Relaxed structures from a DFT study of Sn on Ga's site at the intrinsic stacking fault on (111) in GaP (F-43m)

They can include metastable forms, forms that only their symmetry keeps from distorting, and reference structures, such as a clean host or a free molecule. Many lattices were held, and may come from another functional. Learned potentials proposed many of the starting structures, and made any amorphous part.

A periodic cell with the fault and a point defect at one site (95 Ga, 96 P and 1 Sn atoms, charge +1), relaxed in r2SCAN:
192
Lattice="11.5961 -6.695 0 0 13.3901 0 0 0 25.2799" pbc="T T T"
P 5.798 -3.347 2.346
P 9.665 -3.348 2.348
P 0.001 0 2.348
P 3.866 0 2.347
P 7.731 0 2.346
P 1.934 3.348 2.347
P 5.799 3.347 2.348
P 9.665 3.348 2.346
P 0.001 6.695 2.346
P 3.866 6.695 2.346
P 7.732 6.695 2.346
P 1.933 10.043 2.348
Ga 7.731 -4.463 3.128
Ga 1.934 -1.115 3.13
Ga 5.799 -1.116 3.129
Ga 9.663 -1.115 3.128
Ga 0.001 2.232 3.13
Ga 3.866 2.231 3.13
Ga 7.733 2.232 3.128
Ga 1.934 5.58 3.129
Ga 5.8 5.58 3.128
Ga 9.664 5.579 3.13
Ga 0.001 8.926 3.129
Ga 3.866 8.926 3.128
P 7.728 -4.462 5.497
P 1.933 -1.116 5.501
P 5.798 -1.116 5.499
P 9.66 -1.115 5.497
P 0 2.232 5.501
P 3.867 2.232 5.501
P 7.734 2.234 5.497
P 1.933 5.579 5.499
P 5.801 5.58 5.497
P 9.664 5.579 5.499
P 0 8.924 5.497
P 3.865 8.923 5.497
Ga 9.659 -5.578 6.275
Ga 7.731 -2.231 6.282
Ga 11.593 -2.228 6.275
Ga 1.934 1.116 6.276
Ga 5.803 1.117 6.275
Ga 9.663 1.116 6.281
Ga 3.869 4.467 6.275
Ga 7.732 4.464 6.282
Ga 1.933 7.81 6.282
Ga 5.798 7.81 6.281
Ga -0.001 11.154 6.275
Ga 3.867 11.154 6.275
P 11.586 -2.226 8.646
P 5.809 1.12 8.646
P 3.875 4.47 8.646
P 11.595 4.451 8.646
P 9.652 7.816 8.646
P 3.866 11.147 8.646
P 7.729 -2.231 8.653
P 1.933 1.116 8.659
P 9.663 1.115 8.651
P 7.732 4.464 8.653
P 1.932 7.809 8.653
P 5.798 7.811 8.651
Ga 9.66 -3.346 9.443
Ga 3.88 -0.008 9.394
Ga 7.736 -0.002 9.444
Ga 11.595 0.005 9.444
Ga 5.801 3.349 9.442
Ga 9.659 3.344 9.444
Ga 1.933 3.364 9.395
Ga 3.866 6.7 9.444
Ga 7.726 6.693 9.444
Ga 11.582 6.687 9.395
Ga 1.933 10.039 9.443
Ga 5.802 10.039 9.444
P 9.659 -3.346 11.826
P 3.97 -0.061 11.79
P 7.744 -0.006 11.825
P 11.594 0.014 11.825
P 5.801 3.35 11.825
P 9.651 3.338 11.825
P 1.933 3.469 11.79
P 11.49 6.634 11.79
P 3.867 6.71 11.825
P 7.716 6.688 11.825
P 1.932 10.038 11.826
P 5.809 10.034 11.825
Ga 7.728 -2.231 12.637
Ga 11.556 -2.198 12.647
Sn 1.932 1.116 12.629
Ga 5.848 1.133 12.646
Ga 9.663 1.115 12.636
Ga 11.585 4.411 12.646
Ga 3.905 4.498 12.646
Ga 7.732 4.464 12.637
Ga 1.932 7.809 12.637
Ga 5.797 7.811 12.636
Ga 9.611 7.828 12.646
Ga 3.875 11.106 12.646
P 7.731 -2.231 15.01
P 11.589 -2.226 15.015
P 5.806 1.119 15.014
P 9.663 1.115 15.009
P 3.872 4.469 15.014
P 7.731 4.463 15.01
P 11.594 4.454 15.015
P 1.933 7.811 15.01
P 5.798 7.811 15.009
P 9.654 7.814 15.015
P 3.867 11.15 15.015
P 1.932 1.116 15.133
Ga 5.806 -3.352 15.811
Ga 9.658 -3.344 15.815
Ga 3.907 -0.024 15.831
Ga 7.738 -0.003 15.811
Ga 9.656 3.342 15.811
Ga 1.933 3.396 15.831
Ga 5.803 3.35 15.814
Ga 0 6.704 15.811
Ga 3.866 6.704 15.811
Ga 7.722 6.691 15.811
Ga 11.554 6.671 15.831
Ga 1.933 10.037 15.814
P 5.799 -3.348 18.171
P 9.662 -3.347 18.172
P 3.87 -0.003 18.183
P 7.733 -0.001 18.17
P 5.799 3.348 18.172
P 9.662 3.346 18.171
P 1.933 3.353 18.184
P 0 6.696 18.171
P 3.866 6.697 18.171
P 7.729 6.695 18.171
P 11.59 6.692 18.183
P 1.932 10.041 18.172
Ga 11.592 -4.461 18.964
Ga 5.806 -1.12 18.968
Ga 9.665 -1.115 18.962
Ga 3.87 2.234 18.964
Ga 7.731 2.23 18.962
Ga 11.595 2.232 18.962
Ga 1.933 5.588 18.968
Ga 5.797 5.58 18.962
Ga 9.655 5.574 18.968
Ga 3.867 8.927 18.962
Ga 7.73 8.925 18.962
Ga 1.932 12.269 18.964
P 7.731 -4.464 21.323
P 1.932 -1.116 21.324
P 5.8 -1.117 21.327
P 9.665 -1.116 21.323
P 0 2.231 21.324
P 3.866 2.232 21.325
P 7.731 2.231 21.323
P 1.933 5.582 21.327
P 5.798 5.58 21.323
P 9.661 5.578 21.327
P 0 8.927 21.323
P 3.866 8.928 21.323
Ga 9.663 -5.58 22.112
Ga 3.866 -2.232 22.112
Ga 7.733 -2.233 22.113
Ga 1.933 1.116 22.111
Ga 5.799 1.115 22.112
Ga 9.664 1.116 22.111
Ga 0 4.463 22.112
Ga 3.866 4.464 22.112
Ga 7.729 4.462 22.113
Ga 1.933 7.814 22.113
Ga 5.798 7.811 22.111
Ga -0.001 11.157 22.112
P 9.664 -5.579 24.476
P 3.866 -2.232 24.475
P 7.732 -2.233 24.476
P 1.933 1.116 24.475
P 5.799 1.116 24.475
P 9.664 1.116 24.475
P 0.001 4.463 24.475
P 3.866 4.464 24.475
P 7.73 4.463 24.476
P 1.933 7.812 24.476
P 5.799 7.811 24.475
P 0 11.159 24.476
Ga 5.799 -3.347 25.26
Ga 9.665 -3.348 25.261
Ga 0.001 0 25.261
Ga 3.866 0 25.26
Ga 7.732 0 25.259
Ga 1.933 3.348 25.26
Ga 5.798 3.347 25.261
Ga 9.664 3.347 25.26
Ga 0.001 6.695 25.26
Ga 3.866 6.696 25.26
Ga 7.731 6.695 25.26
Ga 1.933 10.044 25.261

A periodic cell with the fault and a point defect at one site (95 Ga, 96 P and 1 Sn atoms, charge +1), relaxed in r2SCAN:
192
Lattice="11.5961 -6.695 0 0 13.3901 0 0 0 25.2799" pbc="T T T"
P 5.795 -3.345 2.341
P 9.663 -3.346 2.343
P 0.001 0 2.343
P 3.867 0 2.343
P 7.731 0 2.345
P 1.934 3.349 2.343
P 5.802 3.35 2.341
P 9.663 3.346 2.342
P 0 6.691 2.341
P 3.866 6.695 2.345
P 7.73 6.695 2.342
P 1.934 10.041 2.343
Ga 7.728 -4.461 3.117
Ga 1.935 -1.117 3.118
Ga 5.799 -1.115 3.127
Ga 9.663 -1.116 3.127
Ga 0.001 2.234 3.118
Ga 3.87 2.234 3.118
Ga 7.732 2.231 3.127
Ga 1.934 5.579 3.127
Ga 5.799 5.58 3.127
Ga 9.663 5.578 3.118
Ga 0.001 8.922 3.118
Ga 3.866 8.926 3.127
P 7.72 -4.456 5.489
P 1.94 -1.12 5.494
P 5.799 -1.115 5.499
P 9.663 -1.116 5.499
P 0.001 2.24 5.494
P 3.878 2.239 5.489
P 7.731 2.231 5.499
P 1.933 5.579 5.499
P 5.798 5.58 5.499
P 9.657 5.575 5.494
P 0 8.912 5.489
P 3.866 8.926 5.499
Ga 9.655 -5.574 6.232
Ga 1.943 1.121 6.233
Ga 0.001 11.148 6.233
Ga 3.873 -2.236 6.285
Ga 7.732 -2.227 6.284
Ga 5.802 1.114 6.284
Ga 9.66 1.115 6.284
Ga 0 4.471 6.285
Ga 3.865 4.468 6.285
Ga 7.724 4.46 6.285
Ga 1.937 7.81 6.284
Ga 5.796 7.809 6.284
P 9.56 -5.519 8.615
P 2.038 1.176 8.616
P 0.001 11.037 8.616
P 3.871 -2.235 8.656
P 7.72 -2.223 8.654
P 5.812 1.122 8.654
P 9.662 1.101 8.654
P 0.001 4.468 8.656
P 3.877 4.472 8.654
P 7.726 4.461 8.656
P 1.935 7.796 8.654
P 5.785 7.817 8.654
Ga 5.801 -3.349 9.465
Ga 9.654 -3.296 9.472
Sn 0.001 -0.001 9.455
Ga 3.916 -0.017 9.472
Ga 7.731 0 9.462
Ga 5.797 3.347 9.465
Ga 9.624 3.313 9.472
Ga 1.944 3.399 9.472
Ga 0 6.697 9.465
Ga 3.866 6.695 9.462
Ga 7.682 6.679 9.472
Ga 1.973 10.007 9.472
P 5.8 -3.349 11.838
P 9.664 -3.34 11.841
P 3.873 -0.004 11.841
P 7.731 0 11.836
P 5.797 3.347 11.838
P 9.656 3.342 11.841
P 1.933 3.355 11.841
P 0 6.696 11.838
P 3.865 6.695 11.836
P 7.724 6.691 11.841
P 1.94 10.037 11.841
P 0 -0.001 11.958
Ga 3.871 -2.235 12.647
Ga 7.726 -2.227 12.643
Ga 5.805 1.118 12.643
Ga 9.662 1.108 12.643
Ga 0 4.469 12.648
Ga 3.871 4.468 12.643
Ga 7.725 4.46 12.648
Ga 1.934 7.803 12.643
Ga 5.791 7.813 12.643
Ga 9.622 -5.556 12.662
Ga 1.974 1.139 12.662
Ga 0 11.109 12.662
P 9.658 -5.576 15.025
P 3.866 -2.232 15.016
P 7.73 -2.231 15.014
P 1.939 1.119 15.025
P 5.8 1.116 15.014
P 9.663 1.114 15.014
P 0 4.464 15.017
P 3.867 4.464 15.014
P 7.731 4.463 15.016
P 1.933 7.809 15.014
P 5.797 7.811 15.013
P 0 11.151 15.025
Ga 5.8 -3.348 15.808
Ga 9.662 -3.341 15.812
Ga 0.001 0 15.806
Ga 3.873 -0.002 15.812
Ga 7.731 0 15.807
Ga 5.797 3.347 15.808
Ga 9.659 3.342 15.812
Ga 1.935 3.354 15.812
Ga 0 6.696 15.808
Ga 3.866 6.695 15.807
Ga 7.724 6.693 15.812
Ga 1.938 10.037 15.812
P 5.798 -3.348 18.168
P 9.663 -3.347 18.171
P 0 0 18.166
P 3.867 -0.001 18.171
P 7.731 0 18.168
P 1.933 3.348 18.171
P 5.798 3.347 18.169
P 9.663 3.346 18.171
P 0 6.695 18.169
P 3.865 6.695 18.168
P 7.729 6.694 18.17
P 1.934 10.041 18.171
Ga 7.73 -4.463 18.957
Ga 1.933 -1.116 18.955
Ga 5.8 -1.116 18.957
Ga 9.663 -1.115 18.957
Ga 0 2.232 18.955
Ga 3.866 2.232 18.957
Ga 7.73 2.23 18.957
Ga 1.933 5.58 18.957
Ga 5.797 5.578 18.957
Ga 9.663 5.579 18.955
Ga 0 8.926 18.957
Ga 3.867 8.925 18.957
P 7.73 -4.463 21.32
P 1.932 -1.116 21.319
P 5.799 -1.116 21.32
P 9.664 -1.116 21.32
P 0 2.231 21.319
P 3.866 2.232 21.32
P 7.731 2.231 21.32
P 1.933 5.579 21.321
P 5.798 5.579 21.32
P 9.664 5.579 21.319
P 0 8.926 21.32
P 3.866 8.926 21.32
Ga 9.663 -5.579 22.104
Ga 3.865 -2.231 22.104
Ga 7.731 -2.232 22.105
Ga 1.933 1.116 22.104
Ga 5.798 1.115 22.106
Ga 9.663 1.116 22.106
Ga 0 4.463 22.104
Ga 3.865 4.463 22.106
Ga 7.731 4.463 22.103
Ga 1.933 7.811 22.106
Ga 5.798 7.81 22.105
Ga 0 11.158 22.104
P 9.664 -5.579 24.471
P 3.865 -2.231 24.47
P 7.731 -2.231 24.472
P 1.933 1.116 24.47
P 5.799 1.116 24.472
P 9.663 1.116 24.472
P 0 4.462 24.47
P 3.866 4.464 24.472
P 7.732 4.464 24.47
P 1.933 7.811 24.472
P 5.798 7.811 24.472
P 0 11.158 24.471
Ga 5.797 -3.347 25.252
Ga 9.664 -3.348 25.253
Ga 0.001 0 25.252
Ga 3.866 0 25.253
Ga 7.731 0 25.256
Ga 1.933 3.348 25.253
Ga 5.8 3.348 25.252
Ga 9.664 3.348 25.253
Ga 0 6.694 25.252
Ga 3.866 6.695 25.256
Ga 7.731 6.695 25.253
Ga 1.933 10.043 25.253

A periodic cell with the fault and a point defect at one site (95 Ga, 96 P and 1 Sn atoms, charge +1), relaxed in r2SCAN:
192
Lattice="11.5961 -6.695 0 0 13.3901 0 0 0 25.2799" pbc="T T T"
P 7.731 0 2.35
P 5.8 -3.348 2.353
P 9.664 -3.347 2.351
P 0.001 0 2.351
P 3.866 0 2.352
P 1.933 3.347 2.352
P 5.797 3.347 2.352
P 9.664 3.347 2.352
P 0.001 6.696 2.353
P 3.866 6.695 2.35
P 7.731 6.695 2.352
P 1.933 10.042 2.352
Ga 7.732 -4.464 3.138
Ga 1.933 -1.116 3.137
Ga 5.799 -1.116 3.136
Ga 9.664 -1.116 3.136
Ga 0 2.232 3.136
Ga 3.865 2.231 3.138
Ga 7.731 2.231 3.136
Ga 1.934 5.579 3.136
Ga 5.798 5.579 3.136
Ga 9.664 5.579 3.137
Ga 0.001 8.928 3.138
Ga 3.866 8.926 3.136
P 7.732 -4.464 5.504
P 1.933 -1.116 5.504
P 5.799 -1.115 5.502
P 9.663 -1.116 5.502
P 0 2.232 5.503
P 3.865 2.231 5.504
P 7.731 2.231 5.502
P 1.934 5.579 5.502
P 5.798 5.58 5.502
P 9.664 5.579 5.504
P 0 8.927 5.505
P 3.865 8.926 5.502
Ga 9.664 -5.579 6.286
Ga 3.867 -2.232 6.284
Ga 7.731 -2.231 6.285
Ga 1.933 1.116 6.286
Ga 5.799 1.116 6.285
Ga 9.664 1.115 6.285
Ga 0 4.464 6.284
Ga 3.866 4.464 6.285
Ga 7.731 4.463 6.283
Ga 1.933 7.81 6.285
Ga 5.798 7.811 6.285
Ga 0.001 11.159 6.287
P 9.663 -5.579 8.657
P 3.867 -2.233 8.651
P 7.729 -2.23 8.653
P 1.934 1.116 8.657
P 5.8 1.117 8.653
P 9.664 1.114 8.653
P 0 4.465 8.651
P 3.867 4.464 8.653
P 7.729 4.462 8.651
P 1.933 7.809 8.653
P 5.796 7.811 8.653
P 0 11.157 8.657
Ga 5.799 -3.348 9.442
Ga 9.663 -3.343 9.435
Ga 0 0 9.437
Ga 3.87 -0.002 9.435
Ga 7.731 0 9.442
Ga 5.798 3.347 9.442
Ga 9.66 3.345 9.436
Ga 1.934 3.352 9.435
Ga 0 6.696 9.442
Ga 3.866 6.695 9.442
Ga 7.727 6.693 9.435
Ga 1.937 10.04 9.436
P 5.799 -3.348 11.825
P 9.662 -3.336 11.818
P 0 0 11.832
P 3.876 -0.005 11.818
P 7.731 0 11.823
P 5.797 3.347 11.825
P 9.654 3.341 11.818
P 1.934 3.359 11.818
P 0.001 6.696 11.825
P 3.866 6.695 11.823
P 7.72 6.69 11.818
P 1.942 10.036 11.818
Ga 9.649 -5.571 12.569
Ga 3.868 -2.234 12.616
Ga 7.727 -2.228 12.618
Ga 1.947 1.123 12.569
Ga 5.803 1.117 12.618
Ga 9.663 1.111 12.618
Ga 0 4.466 12.616
Ga 3.869 4.466 12.618
Ga 7.728 4.461 12.616
Ga 1.934 7.806 12.618
Ga 5.793 7.812 12.617
Ga 0 11.142 12.569
P 9.559 -5.519 14.963
P 3.872 -2.235 14.998
P 7.72 -2.222 14.999
P 5.812 1.121 14.999
P 9.662 1.102 14.999
P 2.038 1.176 14.963
P 0 4.47 14.998
P 3.876 4.472 14.999
P 7.726 4.46 14.998
P 1.936 7.797 14.999
P 5.785 7.816 14.998
P 0.001 11.037 14.963
Ga 5.803 -3.35 15.805
Ga 9.655 -3.295 15.813
Sn 0 0 15.797
Ga 3.917 -0.02 15.814
Ga 7.732 0 15.804
Ga 5.795 3.345 15.805
Ga 9.622 3.314 15.813
Ga 1.942 3.401 15.814
Ga 0.001 6.699 15.805
Ga 3.866 6.695 15.804
Ga 7.681 6.676 15.813
Ga 1.975 10.009 15.814
P 5.798 -3.347 18.167
P 9.658 -3.342 18.171
P 3.874 0.001 18.171
P 7.732 0 18.167
P 5.798 3.347 18.167
P 9.662 3.339 18.171
P 1.939 3.353 18.171
P 0.001 6.695 18.167
P 3.866 6.695 18.167
P 7.723 6.697 18.171
P 1.935 10.034 18.171
P 0.001 -0.001 18.292
Ga 7.726 -4.461 18.966
Ga 1.976 -1.141 18.989
Ga 5.806 -1.119 18.966
Ga 9.663 -1.108 18.966
Ga 3.871 2.234 18.966
Ga 7.724 2.227 18.966
Ga 0 2.28 18.988
Ga 1.934 5.587 18.967
Ga 5.791 5.576 18.966
Ga 9.621 5.555 18.988
Ga 0.001 8.921 18.966
Ga 3.873 8.922 18.966
P 7.73 -4.463 21.325
P 1.939 -1.12 21.341
P 5.8 -1.117 21.327
P 9.664 -1.114 21.326
P 0 2.237 21.341
P 3.867 2.232 21.325
P 7.729 2.231 21.326
P 1.933 5.581 21.327
P 5.796 5.578 21.326
P 9.659 5.576 21.341
P 0 8.925 21.326
P 3.867 8.925 21.327
Ga 9.659 -5.577 22.12
Ga 3.874 -2.237 22.125
Ga 7.733 -2.231 22.117
Ga 1.938 1.118 22.12
Ga 5.799 1.114 22.118
Ga 9.662 1.117 22.117
Ga 0 4.472 22.124
Ga 3.864 4.464 22.117
Ga 7.723 4.459 22.124
Ga 1.935 7.811 22.118
Ga 5.799 7.809 22.117
Ga 0.001 11.152 22.12
P 9.664 -5.579 24.481
P 3.868 -2.233 24.484
P 7.732 -2.232 24.479
P 1.934 1.116 24.481
P 5.798 1.115 24.479
P 9.664 1.116 24.479
P 0.001 4.466 24.484
P 3.865 4.463 24.479
P 7.729 4.462 24.484
P 1.933 7.811 24.479
P 5.799 7.81 24.479
P 0.001 11.157 24.481
Ga 5.801 -3.349 25.269
Ga 9.664 -3.347 25.268
Ga 0.001 0 25.267
Ga 3.867 0 25.268
Ga 7.731 0 25.266
Ga 1.934 3.348 25.268
Ga 5.796 3.346 25.269
Ga 9.663 3.347 25.268
Ga 0 6.698 25.27
Ga 3.866 6.695 25.266
Ga 7.731 6.695 25.268
Ga 1.934 10.042 25.268

A periodic cell with the fault and a point defect at one site (95 Ga, 96 P and 1 Sn atoms, charge +1), relaxed in r2SCAN:
192
Lattice="11.5961 -6.695 0 0 13.3901 0 0 0 25.2799" pbc="T T T"
P 5.798 -3.348 2.342
P 9.651 -3.34 2.333
P 3.871 -0.003 2.338
P 7.731 0 2.343
P 9.664 3.347 2.343
P 1.933 3.355 2.338
P 5.811 3.355 2.332
P 0 6.695 2.342
P 3.867 6.696 2.343
P 7.731 6.696 2.343
P 11.589 6.692 2.338
P 1.932 10.028 2.332
Ga 11.587 -4.457 3.077
Ga 5.805 -1.119 3.128
Ga 9.664 -1.111 3.129
Ga 3.876 2.238 3.077
Ga 7.734 2.229 3.129
Ga 11.592 2.23 3.129
Ga 1.933 5.588 3.128
Ga 5.798 5.584 3.129
Ga 9.656 5.575 3.129
Ga 3.869 8.925 3.128
Ga 7.728 8.925 3.129
Ga 1.932 12.263 3.077
P 11.492 -4.402 5.46
P 5.804 -1.119 5.499
P 9.652 -1.107 5.5
P 7.744 2.237 5.5
P 11.594 2.218 5.5
P 3.97 2.292 5.461
P 1.933 5.587 5.5
P 5.809 5.588 5.5
P 9.657 5.576 5.5
P 3.868 8.913 5.499
P 7.718 8.932 5.5
P 1.932 12.154 5.46
Ga 7.734 -2.233 6.305
Ga 11.588 -2.178 6.312
Sn 1.933 1.116 6.295
Ga 5.848 1.097 6.312
Ga 9.664 1.116 6.302
Ga 11.555 4.43 6.312
Ga 3.874 4.516 6.312
Ga 7.728 4.461 6.305
Ga 1.934 7.816 6.305
Ga 5.798 7.811 6.302
Ga 9.615 7.793 6.312
Ga 3.906 11.126 6.312
P 9.656 -5.576 8.67
P 7.731 -2.231 8.666
P 11.591 -2.226 8.67
P 5.806 1.119 8.669
P 9.664 1.116 8.665
P 3.872 4.47 8.67
P 7.732 4.464 8.666
P 11.594 4.456 8.67
P 1.933 7.811 8.666
P 5.799 7.812 8.665
P 3.867 11.151 8.669
P 1.933 1.116 8.789
Ga 5.805 -3.352 9.471
Ga 9.659 -3.344 9.471
Ga 3.908 -0.023 9.492
Ga 7.739 -0.003 9.47
Ga 9.657 3.342 9.47
Ga 1.934 3.397 9.492
Ga 5.804 3.351 9.471
Ga 0 6.704 9.471
Ga 3.867 6.704 9.47
Ga 7.724 6.693 9.47
Ga 11.555 6.671 9.492
Ga 1.933 10.037 9.471
P 5.8 -3.348 11.841
P 9.664 -3.347 11.841
P 7.732 -0.001 11.84
P 5.798 3.348 11.841
P 9.661 3.346 11.84
P 0 6.697 11.841
P 3.866 6.698 11.841
P 7.729 6.695 11.841
P 1.932 10.043 11.841
P 3.871 -0.003 11.854
P 1.933 3.355 11.854
P 11.59 6.692 11.854
Ga 7.731 -2.232 12.64
Ga 11.591 -2.227 12.644
Ga 1.933 1.116 12.639
Ga 5.805 1.118 12.644
Ga 9.663 1.116 12.64
Ga 3.87 4.469 12.644
Ga 7.73 4.464 12.639
Ga 11.594 4.456 12.644
Ga 1.933 7.812 12.64
Ga 5.798 7.811 12.64
Ga 9.656 7.813 12.644
Ga 3.866 11.152 12.644
P 9.662 -5.578 15.014
P 3.866 -2.233 15.014
P 7.731 -2.231 15.011
P 1.933 1.116 15.011
P 5.8 1.117 15.014
P 9.664 1.116 15.011
P -0.001 4.465 15.014
P 3.867 4.465 15.014
P 7.732 4.464 15.011
P 1.933 7.811 15.011
P 5.798 7.811 15.011
P 0 11.157 15.014
Ga 5.8 -3.348 15.802
Ga 9.663 -3.346 15.803
Ga 0 0 15.8
Ga 3.866 0 15.8
Ga 7.732 0 15.802
Ga 1.933 3.349 15.801
Ga 5.8 3.349 15.803
Ga 9.663 3.347 15.802
Ga 0 6.697 15.802
Ga 3.866 6.697 15.802
Ga 7.73 6.695 15.802
Ga 1.933 10.042 15.803
P 5.798 -3.348 18.164
P 9.663 -3.347 18.165
P 0 0 18.163
P 3.865 0.001 18.163
P 7.731 0.001 18.164
P 1.933 3.347 18.163
P 5.799 3.348 18.165
P 9.664 3.348 18.164
P 0 6.696 18.164
P 3.866 6.696 18.164
P 7.731 6.696 18.165
P 1.933 10.042 18.165
Ga 7.731 -4.463 18.95
Ga 1.933 -1.116 18.948
Ga 5.798 -1.115 18.947
Ga 9.663 -1.115 18.95
Ga 0 2.232 18.948
Ga 3.866 2.232 18.948
Ga 7.731 2.232 18.949
Ga 1.933 5.579 18.948
Ga 5.798 5.58 18.95
Ga 9.664 5.58 18.948
Ga 0 8.927 18.95
Ga 3.866 8.927 18.95
P 7.73 -4.463 21.316
P 1.933 -1.115 21.315
P 5.797 -1.115 21.314
P 9.663 -1.115 21.316
P 0 2.232 21.315
P 3.865 2.232 21.315
P 7.731 2.232 21.316
P 1.933 5.579 21.314
P 5.798 5.58 21.316
P 9.664 5.58 21.314
P 0 8.926 21.316
P 3.866 8.927 21.316
Ga 9.663 -5.579 22.097
Ga 3.865 -2.231 22.097
Ga 7.73 -2.23 22.097
Ga 1.933 1.116 22.097
Ga 5.798 1.116 22.097
Ga 9.663 1.116 22.1
Ga 0 4.464 22.097
Ga 3.865 4.464 22.097
Ga 7.732 4.465 22.097
Ga 1.933 7.81 22.096
Ga 5.798 7.811 22.1
Ga 0 11.158 22.097
P 9.662 -5.578 24.467
P 3.865 -2.233 24.466
P 7.727 -2.229 24.466
P 1.933 1.116 24.467
P 5.799 1.116 24.466
P 9.663 1.116 24.469
P -0.001 4.464 24.467
P 3.867 4.465 24.466
P 7.734 4.466 24.466
P 1.933 7.807 24.465
P 5.798 7.811 24.47
P -0.001 11.157 24.466
Ga 11.595 -6.695 25.242
Ga 9.659 -3.345 25.242
Ga 3.867 0 25.242
Ga 1.933 3.35 25.243
Ga 5.802 3.35 25.241
Ga 1.932 10.038 25.241
Ga 5.798 -3.347 25.25
Ga 7.731 0.001 25.251
Ga 9.664 3.347 25.251
Ga 0 6.695 25.25
Ga 3.866 6.695 25.251
Ga 7.73 6.696 25.251
